Relaxed crystal structures

Ca2AuO2Br (R-3m), relaxed in HSE06:
{"group": "R-3m", "cell": {"a": 3.803, "c": 28.771}, "sites": [["Ca", "6c", 0, 0, 0.244], ["Au", "3a", 0, 0, 0], ["O", "6c", 0, 0, 0.0699], ["Br", "3b", 0, 0, 0.5]]}

AuAlO2 (P63/mmc), relaxed in HSE06:
{"group": "P6_3/mmc", "cell": {"a": 2.908, "c": 12.138}, "sites": [["Al", "2a", 0, 0, 0], ["Au", "2c", "1/3", "2/3", 0.25], ["O", "4f", "1/3", "2/3", 0.0775]]}

AuCl (I41/amd), relaxed in HSE06:
{"group": "I4_1/amd", "origin": 2, "cell": {"a": 7.153, "c": 9}, "sites": [["Au", "8c", 0, 0, 0], ["Cl", "8e", 0, 0.25, 0.1612]]}

LiAuCl2 (P6222), relaxed in HSE06:
{"group": "P6_222", "cell": {"a": 6.92, "c": 9.081}, "sites": [["Li", "3c", 0.5, 0, 0], ["Au", "3b", 0, 0, 0.5], ["Cl", "6j", 0.193, 0.386, 0.5]]}

LiAuCl2 (I222), relaxed in HSE06:
{"group": "I222", "cell": {"a": 5.04, "b": 12.813, "c": 6.327}, "sites": [["Au", "4i", 0, 0, 0.2562], ["Li", "4g", 0, 0.2574, 0], ["Cl", "8k", 0.2507, 0.1498, 0.2373]]}

Li2AuCl3 (C222), relaxed in HSE06:
{"group": "C222", "cell": {"a": 5.214, "b": 18.027, "c": 6.035}, "sites": [["Au", "4i", 0, 0, 0.255], ["Li", "4g", 0, 0.1775, 0], ["Li", "4h", 0, 0.3265, 0.5], ["Cl", "8l", 0.2606, 0.1035, 0.2352], ["Cl", "4k", 0.25, 0.25, 0.7464]]}

LiAu2Cl3 (C2221), relaxed in HSE06:
{"group": "C222_1", "cell": {"a": 5.332, "b": 19.496, "c": 6.304}, "sites": [["Au", "8c", -0.0046, 0.0922, 0.998], ["Li", "4b", 0, 0.2563, 0.25], ["Cl", "4a", 0.2658, 0, 0], ["Cl", "8c", 0.741, 0.1873, 0.0211]]}

Li2AuBr3 (C222), relaxed in HSE06:
{"group": "C222", "cell": {"a": 5.774, "b": 18.59, "c": 6.271}, "sites": [["Au", "4i", 0, 0, 0.2614], ["Li", "4g", 0, 0.1753, 0], ["Li", "4h", 0, 0.3278, 0.5], ["Br", "8l", 0.2693, 0.1001, 0.2281], ["Br", "4k", 0.25, 0.25, 0.7458]]}

AuI (P42/ncm), relaxed in HSE06:
{"group": "P4_2/ncm", "origin": 2, "cell": {"a": 4.823, "c": 13.898}, "sites": [["Au", "4d", 0, 0, 0], ["I", "4e", 0.25, 0.25, 0.1399]]}
